Relaxed structures: I4/mmm Ca4Sb2O(001) on Fm-3m RbBr(100)

1 cell of Ca4Sb2O(001) on 1 of RbBr(100), with [100] along [011]; the film is strained by +3.6% and +3.6% in the plane and −1.8% along its normal. The learned potential PET-MAD placed the film on the substrate, for up to three pairs of terminations. DFT then relaxed up to 6 Å on each side of the interface, with the rest of the substrate held and the rest of the film rigid, and the same atoms of each slab alone.

The interface (6 Br, 12 Ca, 3 O, 6 Rb and 6 Sb atoms), relaxed in r2SCAN+rVV10:
33
Lattice="4.8483 0 0 0 4.8483 0 0 0 56" pbc="T T F"
Rb 2.424 2.425 7.374
Br 4.847 4.847 7.374
Rb 0.011 0.009 10.789
Br 2.419 2.424 10.797
Br 0 0 14.228
Rb 2.424 2.424 14.228
Rb 0 0 17.657
Br 2.424 2.424 17.657
Rb 2.409 2.421 21.112
Br 4.834 4.845 21.066
Rb 4.844 4.829 24.477
Br 2.42 2.404 24.627
Ca 2.419 2.4 27.67
Sb 4.843 4.824 28.013
O 2.418 2.399 30.172
Ca 4.843 2.399 30.21
Ca 2.418 4.823 30.21
Sb 4.843 4.823 32.422
Ca 2.418 2.399 32.827
Ca 4.843 4.823 35.592
Sb 2.419 2.398 35.995
Ca 4.843 2.399 38.199
Ca 2.418 4.822 38.202
O 4.843 4.823 38.2
Sb 2.419 2.399 40.405
Ca 4.842 4.823 40.809
Ca 2.419 2.399 43.575
Sb 4.843 4.822 43.978
O 2.417 2.397 46.225
Ca 4.841 2.397 46.179
Ca 2.418 4.824 46.177
Sb 4.84 4.823 48.401
Ca 2.419 2.4 48.626

The strained slab of I4/mmm Ca4Sb2O(001) alone (12 Ca, 3 O and 6 Sb atoms), relaxed in r2SCAN+rVV10:
21
Lattice="4.8483 0 0 0 4.8483 0 0 0 34.56" pbc="T T F"
Ca 2.415 2.4 6.846
Sb 4.836 4.822 7.074
O 2.415 2.397 9.244
Ca 4.841 2.396 9.301
Ca 2.417 4.821 9.299
Sb 4.842 4.822 11.511
Ca 2.417 2.397 11.915
Ca 4.841 4.822 14.681
Sb 2.417 2.397 15.084
Ca 4.842 2.398 17.288
Ca 2.417 4.82 17.29
O 4.841 4.821 17.289
Sb 2.417 2.397 19.494
Ca 4.841 4.822 19.898
Ca 2.417 2.397 22.664
Sb 4.842 4.821 23.067
O 2.416 2.395 25.313
Ca 4.84 2.395 25.267
Ca 2.417 4.822 25.266
Sb 4.838 4.821 27.489
Ca 2.418 2.398 27.714
